Relaxed structures from a DFT study of Sb on Ge's site at the perfect screw dislocation in Ge (Fd-3m)

They can include metastable forms and reference structures, such as a clean host or a free molecule. Learned potentials proposed many of the starting structures, and made any amorphous part.

The defect in the dipole's cell (Ge575Sb, net moment 1 μB), relaxed in r2SCAN:
576
Lattice="21.2816 -19.7002 2.0054 20.7081 19.7002 -2.014 0 0 16.0607" pbc="T T T"
Ge 30.174 10.257 -1.008
Ge 27.839 9.489 -0.779
Ge 13.866 6.901 -0.654
Ge 13.873 9.359 -0.716
Ge 25.515 6.223 -0.58
Ge 16.189 10.205 -0.578
Ge 23.174 10.292 -0.57
Ge 25.488 13.593 -0.608
Ge 18.552 6.14 -0.488
Ge 20.865 6.987 -0.48
Ge 20.857 9.447 -0.522
Ge 16.189 12.666 -0.544
Ge 23.167 12.752 -0.516
Ge 18.503 13.508 -0.469
Ge 18.582 3.683 -0.343
Ge 18.481 15.967 -0.332
Ge 20.785 16.824 -0.312
Ge 20.72 19.278 -0.058
Ge 16.445 0.38 -0.031
Ge 40.816 0.405 0.001
Ge 14.188 -0.476 0.055
Ge 5.839 0.472 0.085
Ge 30.069 0.57 0.204
Ge 25.75 -3.664 0.403
Ge 14.115 -2.939 0.377
Ge 5.714 2.921 0.372
Ge 36.078 3.626 0.389
Ge 33.764 2.76 0.511
Ge 28.062 -2.81 0.583
Ge 8.047 3.67 0.629
Ge 11.827 -6.294 0.746
Ge 11.836 -3.875 0.669
Ge 8.046 6.148 0.736
Ge 30.465 -6.983 0.888
Ge 31.356 6.978 0.872
Ge 31.361 9.438 0.947
Ge 30.466 -9.447 0.963
Ge 10.362 9.413 1.021
Ge 9.474 -6.983 1.083
Ge 10.361 6.947 1.099
Ge 32.778 -6.172 1.24
Ge 29 6.294 1.203
Ge 12.698 10.19 1.245
Ge 32.785 -3.692 1.345
Ge 28.994 3.875 1.272
Ge 26.677 10.294 1.282
Ge 26.675 12.761 1.346
Ge 7.066 -2.773 1.439
Ge 12.752 2.796 1.408
Ge 15.05 6.105 1.403
Ge 24.353 7.022 1.448
Ge 17.362 9.402 1.445
Ge 24.349 9.48 1.419
Ge 26.695 2.995 1.55
Ge 22.039 6.175 1.535
Ge 17.369 6.943 1.494
Ge 19.679 10.245 1.486
Ge 19.67 12.703 1.532
Ge 15.015 13.482 1.452
Ge 21.983 13.549 1.517
Ge 4.752 -3.639 1.562
Ge 35.115 -2.941 1.596
Ge 15.069 3.644 1.554
Ge 10.754 -0.567 1.676
Ge 26.559 0.545 1.749
Ge 19.755 2.859 1.7
Ge 22.059 3.714 1.671
Ge 21.952 16.006 1.664
Ge 34.992 -0.493 1.869
Ge 17.537 -0.454 2.038
Ge 24.346 -0.4 1.981
Ge 2.293 0.439 1.987
Ge 12.971 0.37 1.97
Ge 19.836 0.406 1.98
Ge 37.308 0.375 1.981
Ge 6.975 -0.339 2.116
Ge 20.042 -16.841 2.27
Ge 22.346 -15.985 2.294
Ge 22.232 -3.698 2.305
Ge 17.592 -2.911 2.278
Ge 24.542 -2.849 2.34
Ge 37.258 2.823 2.347
Ge 22.32 -13.528 2.432
Ge 19.955 -7.001 2.44
Ge 15.286 -3.756 2.386
Ge 4.544 3.74 2.386
Ge 17.659 -12.765 2.473
Ge 24.634 -12.688 2.512
Ge 17.649 -10.304 2.527
Ge 24.632 -10.228 2.547
Ge 19.966 -9.461 2.483
Ge 15.302 -6.212 2.524
Ge 22.27 -6.157 2.452
Ge 15.338 -13.606 2.563
Ge 26.956 -6.928 2.628
Ge 10.625 -2.892 2.615
Ge 32.563 3.656 2.647
Ge 12.988 -9.495 2.733
Ge 26.949 -9.386 2.691
Ge 12.989 -7.045 2.74
Ge 29.33 -3.68 2.704
Ge 29.299 -6.149 2.838
Ge 30.251 0.642 2.819
Ge 9.2 3.008 2.763
Ge 32.552 6.122 2.799
Ge 9.103 0.598 3.049
Ge 30.176 10.268 3.014
Ge 33.984 -7.057 3.244
Ge 8.3 -6.128 3.162
Ge 30.207 3.038 3.199
Ge 11.548 6.11 3.177
Ge 8.315 -3.654 3.283
Ge 11.551 3.641 3.319
Ge 27.845 7.023 3.278
Ge 13.865 9.396 3.306
Ge 27.845 9.484 3.269
Ge 31.631 -2.913 3.383
Ge 13.872 6.93 3.369
Ge 16.19 10.213 3.438
Ge 23.17 10.283 3.443
Ge 25.484 13.58 3.394
Ge 18.544 6.132 3.525
Ge 25.52 6.215 3.453
Ge 20.859 6.98 3.532
Ge 20.853 9.439 3.49
Ge 16.183 12.672 3.471
Ge 23.165 12.742 3.495
Ge 18.497 13.517 3.548
Ge 36.289 -3.76 3.599
Ge 3.547 -2.836 3.631
Ge 16.26 2.817 3.621
Ge 25.527 3.757 3.577
Ge 38.595 -2.912 3.698
Ge 23.226 2.902 3.703
Ge 18.571 3.672 3.669
Ge 18.475 15.976 3.688
Ge 20.779 16.827 3.708
Sb 27.968 -0.356 3.826
Ge 38.539 -0.455 3.934
Ge 3.381 -0.393 3.984
Ge 20.997 -0.422 4.018
Ge 16.305 0.371 3.991
Ge 23.278 0.448 3.985
Ge 33.984 0.369 4.007
Ge 40.839 0.402 3.987
Ge 20.697 19.281 3.986
Ge 13.987 -0.492 4.104
Ge 5.638 0.459 4.067
Ge 23.522 -16.808 4.273
Ge 18.863 -16.03 4.313
Ge 18.761 -3.732 4.303
Ge 21.066 -2.877 4.28
Ge 31.777 -0.588 4.302
Ge 18.79 -6.19 4.441
Ge 25.716 -3.668 4.426
Ge 14.112 -2.939 4.391
Ge 5.712 2.922 4.39
Ge 36.07 3.644 4.42
Ge 18.832 -13.57 4.459
Ge 25.807 -13.504 4.522
Ge 21.148 -12.725 4.45
Ge 21.137 -10.266 4.493
Ge 23.455 -9.427 4.539
Ge 16.476 -7.029 4.519
Ge 23.444 -6.967 4.488
Ge 14.172 -12.782 4.621
Ge 16.482 -9.488 4.551
Ge 25.765 -6.132 4.591
Ge 11.779 -3.688 4.645
Ge 28.074 -2.946 4.621
Ge 33.751 2.797 4.563
Ge 28.128 -12.689 4.699
Ge 14.167 -10.328 4.69
Ge 28.13 -10.233 4.715
Ge 11.782 -6.167 4.748
Ge 7.99 3.858 4.685
Ge 8.001 6.278 4.768
Ge 30.472 -7.001 4.915
Ge 31.36 6.953 4.879
Ge 30.462 -9.458 4.98
Ge 10.367 9.42 5.04
Ge 31.356 9.419 4.958
Ge 9.467 -6.966 5.109
Ge 10.357 6.961 5.109
Ge 32.826 -6.305 5.242
Ge 29.043 6.151 5.234
Ge 32.848 -3.885 5.327
Ge 29.046 3.668 5.345
Ge 12.695 10.205 5.293
Ge 26.659 10.317 5.296
Ge 7.075 -2.816 5.42
Ge 15.048 6.089 5.416
Ge 24.342 9.479 5.435
Ge 26.658 12.773 5.365
Ge 12.761 2.757 5.456
Ge 22.03 6.177 5.549
Ge 17.367 6.937 5.51
Ge 24.343 7.02 5.467
Ge 17.363 9.399 5.459
Ge 19.681 10.243 5.499
Ge 19.674 12.704 5.542
Ge 15.019 13.482 5.477
Ge 21.99 13.552 5.529
Ge 4.757 -3.66 5.563
Ge 35.123 -2.943 5.61
Ge 26.701 2.955 5.597
Ge 15.077 3.622 5.574
Ge 9.072 0.55 5.69
Ge 19.747 2.86 5.712
Ge 22.051 3.718 5.688
Ge 21.963 16.012 5.674
Ge 35.194 -0.48 5.925
Ge 17.531 -0.458 6.002
Ge 6.857 -0.388 5.98
Ge 24.467 -0.402 6.01
Ge 19.813 0.405 5.969
Ge 37.45 0.376 6.006
Ge 26.754 0.522 6.008
Ge 12.854 0.325 6.135
Ge 2.289 0.436 6.054
Ge 20.047 -16.845 6.28
Ge 22.352 -15.996 6.304
Ge 22.237 -3.694 6.325
Ge 17.584 -2.912 6.285
Ge 22.326 -13.537 6.446
Ge 15.28 -3.763 6.405
Ge 24.55 -2.848 6.383
Ge 37.28 2.82 6.353
Ge 4.54 3.738 6.399
Ge 17.659 -12.757 6.492
Ge 24.64 -12.696 6.527
Ge 17.65 -10.297 6.545
Ge 19.968 -9.456 6.502
Ge 19.957 -6.997 6.46
Ge 15.3 -6.22 6.531
Ge 22.273 -6.154 6.472
Ge 15.34 -13.595 6.592
Ge 24.63 -10.238 6.562
Ge 26.949 -6.963 6.642
Ge 9.201 2.874 6.629
Ge 12.979 -9.497 6.717
Ge 26.957 -9.428 6.701
Ge 12.978 -7.037 6.705
Ge 32.511 3.637 6.7
Ge 29.309 -3.718 6.752
Ge 10.626 -3.021 6.779
Ge 32.525 6.112 6.826
Ge 29.282 -6.178 6.861
Ge 31.723 -0.621 6.955
Ge 30.173 10.253 7.023
Ge 10.725 -0.613 7.064
Ge 8.278 -6.125 7.188
Ge 11.528 6.103 7.186
Ge 27.835 7.03 7.243
Ge 33.981 -7.038 7.314
Ge 8.276 -3.656 7.331
Ge 31.648 -3.034 7.255
Ge 11.51 3.632 7.304
Ge 13.874 9.358 7.315
Ge 27.839 9.482 7.251
Ge 30.201 2.876 7.376
Ge 13.866 6.9 7.377
Ge 25.488 13.593 7.422
Ge 18.551 6.14 7.543
Ge 25.517 6.209 7.462
Ge 20.856 9.446 7.508
Ge 16.189 10.205 7.452
Ge 23.173 10.292 7.46
Ge 16.19 12.665 7.487
Ge 23.167 12.752 7.514
Ge 36.287 -3.762 7.614
Ge 3.568 -2.84 7.636
Ge 16.278 2.825 7.647
Ge 25.522 3.754 7.607
Ge 20.864 6.987 7.551
Ge 18.503 13.508 7.561
Ge 38.589 -2.91 7.725
Ge 23.219 2.896 7.712
Ge 18.582 3.682 7.689
Ge 18.482 15.967 7.699
Ge 20.785 16.824 7.718
Ge 33.855 0.322 7.874
Ge 38.537 -0.457 8.003
Ge 3.521 -0.392 8.006
Ge 20.962 -0.424 8.013
Ge 16.444 0.379 7.999
Ge 23.258 0.438 7.967
Ge 40.817 0.405 8.031
Ge 20.721 19.279 7.973
Ge 14.187 -0.476 8.085
Ge 27.862 -0.406 8.051
Ge 5.838 0.472 8.115
Ge 23.515 -16.807 8.299
Ge 18.875 -16.022 8.324
Ge 18.75 -3.729 8.316
Ge 21.055 -2.878 8.294
Ge 30.072 0.553 8.32
Ge 25.75 -3.671 8.448
Ge 14.114 -2.939 8.407
Ge 5.714 2.92 8.403
Ge 36.075 3.624 8.422
Ge 18.84 -13.565 8.471
Ge 25.809 -13.504 8.547
Ge 21.154 -12.723 8.461
Ge 21.142 -10.265 8.507
Ge 16.464 -7.032 8.536
Ge 23.448 -6.966 8.504
Ge 18.779 -6.189 8.456
Ge 33.761 2.756 8.547
Ge 14.149 -12.776 8.641
Ge 16.473 -9.491 8.568
Ge 23.459 -9.425 8.553
Ge 25.769 -6.133 8.604
Ge 28.07 -2.834 8.621
Ge 14.146 -10.308 8.704
Ge 11.835 -3.876 8.699
Ge 8.046 3.668 8.659
Ge 28.122 -12.67 8.767
Ge 28.127 -10.217 8.764
Ge 11.826 -6.296 8.777
Ge 8.046 6.147 8.768
Ge 30.471 -6.996 8.935
Ge 31.352 6.972 8.904
Ge 30.467 -9.457 9.002
Ge 31.358 9.433 8.978
Ge 9.473 -6.986 9.113
Ge 10.362 6.944 9.133
Ge 10.364 9.409 9.057
Ge 28.997 6.281 9.238
Ge 32.783 -6.177 9.273
Ge 28.983 3.86 9.317
Ge 12.699 10.188 9.277
Ge 26.676 10.293 9.311
Ge 32.795 -3.697 9.385
Ge 12.752 2.794 9.439
Ge 15.05 6.105 9.433
Ge 24.348 9.481 9.449
Ge 26.675 12.761 9.375
Ge 7.065 -2.773 9.469
Ge 17.369 6.943 9.524
Ge 24.351 7.023 9.48
Ge 17.363 9.402 9.476
Ge 19.678 10.246 9.516
Ge 15.016 13.481 9.483
Ge 21.982 13.55 9.547
Ge 4.751 -3.639 9.592
Ge 35.122 -2.942 9.63
Ge 26.703 2.926 9.606
Ge 15.068 3.643 9.585
Ge 22.038 6.173 9.565
Ge 19.67 12.704 9.562
Ge 10.754 -0.568 9.705
Ge 19.754 2.859 9.732
Ge 22.058 3.712 9.706
Ge 21.952 16.007 9.694
Ge 34.994 -0.494 9.903
Ge 26.624 0.464 9.941
Ge 24.37 -0.4 10.024
Ge 2.294 0.439 10.017
Ge 12.97 0.369 10.001
Ge 19.83 0.405 10.016
Ge 37.309 0.375 10.012
Ge 17.532 -0.455 10.07
Ge 6.975 -0.34 10.146
Ge 20.042 -16.84 10.301
Ge 22.347 -15.985 10.324
Ge 22.231 -3.701 10.336
Ge 17.59 -2.912 10.31
Ge 15.284 -3.758 10.417
Ge 24.537 -2.847 10.381
Ge 37.26 2.823 10.378
Ge 4.544 3.74 10.417
Ge 22.321 -13.527 10.463
Ge 17.657 -12.766 10.504
Ge 24.635 -12.687 10.543
Ge 19.965 -9.463 10.514
Ge 19.953 -7.003 10.471
Ge 22.267 -6.159 10.484
Ge 15.336 -13.608 10.595
Ge 17.647 -10.305 10.558
Ge 24.633 -10.227 10.578
Ge 15.3 -6.214 10.555
Ge 10.625 -2.893 10.645
Ge 26.95 -9.384 10.723
Ge 26.957 -6.926 10.661
Ge 32.549 3.642 10.681
Ge 12.985 -9.498 10.764
Ge 12.987 -7.047 10.771
Ge 29.319 -3.663 10.752
Ge 9.201 3.008 10.793
Ge 32.546 6.111 10.83
Ge 29.296 -6.136 10.869
Ge 30.097 0.594 10.962
Ge 30.175 10.269 11.043
Ge 9.103 0.598 11.079
Ge 8.299 -6.128 11.192
Ge 30.197 3.006 11.235
Ge 11.55 6.107 11.208
Ge 33.986 -7.059 11.278
Ge 8.315 -3.654 11.313
Ge 27.842 7.028 11.306
Ge 13.867 9.395 11.338
Ge 27.844 9.486 11.297
Ge 31.63 -2.905 11.409
Ge 11.552 3.639 11.351
Ge 13.872 6.93 11.4
Ge 25.484 13.581 11.424
Ge 25.519 6.212 11.481
Ge 20.853 9.439 11.52
Ge 16.191 10.213 11.468
Ge 23.169 10.287 11.471
Ge 16.184 12.671 11.502
Ge 23.164 12.745 11.525
Ge 36.291 -3.761 11.632
Ge 25.531 3.755 11.604
Ge 18.543 6.132 11.555
Ge 20.858 6.98 11.561
Ge 18.497 13.517 11.579
Ge 38.596 -2.912 11.731
Ge 3.547 -2.836 11.661
Ge 16.259 2.817 11.651
Ge 23.23 2.897 11.733
Ge 18.569 3.673 11.7
Ge 18.475 15.976 11.719
Ge 20.779 16.828 11.739
Ge 27.965 -0.348 11.879
Ge 38.54 -0.454 11.964
Ge 3.381 -0.392 12.014
Ge 16.302 0.371 12.022
Ge 23.279 0.442 12.017
Ge 33.976 0.37 12.034
Ge 40.84 0.403 12.018
Ge 20.697 19.281 12.017
Ge 13.985 -0.493 12.135
Ge 20.997 -0.421 12.05
Ge 5.638 0.46 12.097
Ge 23.523 -16.808 12.304
Ge 18.864 -16.028 12.344
Ge 18.76 -3.733 12.334
Ge 21.064 -2.876 12.31
Ge 31.763 -0.575 12.32
Ge 14.111 -2.94 12.422
Ge 5.713 2.922 12.42
Ge 36.072 3.646 12.449
Ge 18.834 -13.568 12.489
Ge 21.15 -12.722 12.481
Ge 21.14 -10.261 12.524
Ge 16.474 -7.031 12.55
Ge 23.452 -6.956 12.518
Ge 18.788 -6.191 12.472
Ge 25.745 -3.642 12.452
Ge 25.808 -13.503 12.553
Ge 16.479 -9.49 12.582
Ge 23.459 -9.419 12.569
Ge 25.772 -6.11 12.619
Ge 28.059 -2.775 12.593
Ge 33.755 2.799 12.59
Ge 14.167 -12.787 12.651
Ge 28.129 -12.689 12.73
Ge 14.164 -10.332 12.72
Ge 28.131 -10.232 12.746
Ge 11.778 -3.688 12.676
Ge 7.991 3.859 12.715
Ge 11.781 -6.167 12.778
Ge 8.002 6.278 12.798
Ge 30.468 -6.991 12.945
Ge 31.359 6.957 12.907
Ge 30.46 -9.451 13.01
Ge 31.357 9.422 12.987
Ge 9.466 -6.966 13.139
Ge 10.357 6.963 13.138
Ge 10.367 9.422 13.067
Ge 32.824 -6.302 13.271
Ge 29.041 6.164 13.262
Ge 12.695 10.207 13.322
Ge 26.659 10.321 13.325
Ge 32.838 -3.882 13.356
Ge 29.035 3.688 13.357
Ge 15.049 6.089 13.446
Ge 26.658 12.775 13.395
Ge 7.075 -2.815 13.45
Ge 12.763 2.755 13.485
Ge 17.368 6.937 13.54
Ge 24.34 7.029 13.488
Ge 17.363 9.399 13.49
Ge 24.341 9.485 13.462
Ge 19.682 10.244 13.529
Ge 15.017 13.482 13.507
Ge 4.757 -3.66 13.593
Ge 35.116 -2.943 13.639
Ge 26.704 2.937 13.613
Ge 15.077 3.622 13.604
Ge 22.03 6.178 13.578
Ge 19.675 12.704 13.573
Ge 21.99 13.553 13.56
Ge 9.073 0.551 13.721
Ge 19.747 2.861 13.741
Ge 22.051 3.719 13.712
Ge 21.964 16.012 13.705
Ge 35.192 -0.479 13.949
Ge 26.822 0.49 13.889
Ge 17.528 -0.458 14.032
Ge 6.857 -0.387 14.01
Ge 24.508 -0.387 14.026
Ge 19.808 0.406 13.996
Ge 37.449 0.376 14.034
Ge 2.289 0.437 14.085
Ge 12.854 0.324 14.166
Ge 20.049 -16.844 14.31
Ge 22.354 -15.994 14.335
Ge 17.584 -2.912 14.315
Ge 15.281 -3.762 14.435
Ge 22.243 -3.688 14.353
Ge 24.555 -2.835 14.399
Ge 37.281 2.82 14.382
Ge 4.541 3.74 14.429
Ge 22.328 -13.535 14.476
Ge 17.66 -12.755 14.522
Ge 19.969 -9.454 14.532
Ge 19.96 -6.995 14.49
Ge 22.276 -6.149 14.501
Ge 15.342 -13.594 14.622
Ge 24.642 -12.692 14.557
Ge 17.651 -10.295 14.575
Ge 24.633 -10.233 14.592
Ge 15.3 -6.219 14.562
Ge 12.98 -9.495 14.747
Ge 26.959 -9.419 14.729
Ge 12.979 -7.036 14.734
Ge 26.953 -6.953 14.666
Ge 29.273 -3.662 14.733
Ge 9.202 2.875 14.66
Ge 32.519 3.646 14.723
Ge 10.627 -3.021 14.809
Ge 29.275 -6.134 14.876
Ge 32.528 6.12 14.853
Ge 31.738 -0.623 14.951
Ge 10.725 -0.612 15.095
Ge 8.279 -6.123 15.217
Ge 11.529 6.104 15.214
Ge 33.978 -7.036 15.343
Ge 31.625 -3.029 15.277
Ge 11.511 3.632 15.332
Ge 27.834 7.041 15.27
Ge 8.276 -3.655 15.362
Ge 30.203 2.904 15.378
Ge 36.283 -3.761 15.642
Ge 25.516 3.773 15.602
Ge 3.569 -2.84 15.667
Ge 16.279 2.826 15.677
Ge 23.219 2.901 15.737
Ge 38.586 -2.911 15.755
Ge 33.857 0.325 15.899
Ge 38.536 -0.457 16.032
Ge 3.522 -0.392 16.036
Ge 20.966 -0.422 16.034
Ge 27.857 -0.394 16.001
Ge 23.263 0.442 15.97
Ge 23.516 -16.806 16.33
Ge 18.753 -3.727 16.345
Ge 21.058 -2.875 16.32
Ge 18.876 -16.021 16.354
Ge 18.842 -13.564 16.501
Ge 21.155 -12.721 16.491
Ge 21.143 -10.263 16.537
Ge 23.452 -6.961 16.533
Ge 18.781 -6.187 16.485
Ge 25.81 -13.503 16.577
Ge 16.475 -9.489 16.598
Ge 23.46 -9.421 16.583
Ge 16.466 -7.03 16.566
Ge 25.773 -6.127 16.63
Ge 14.152 -12.772 16.67
Ge 14.148 -10.304 16.733
Ge 28.123 -12.667 16.797
Ge 28.127 -10.214 16.791
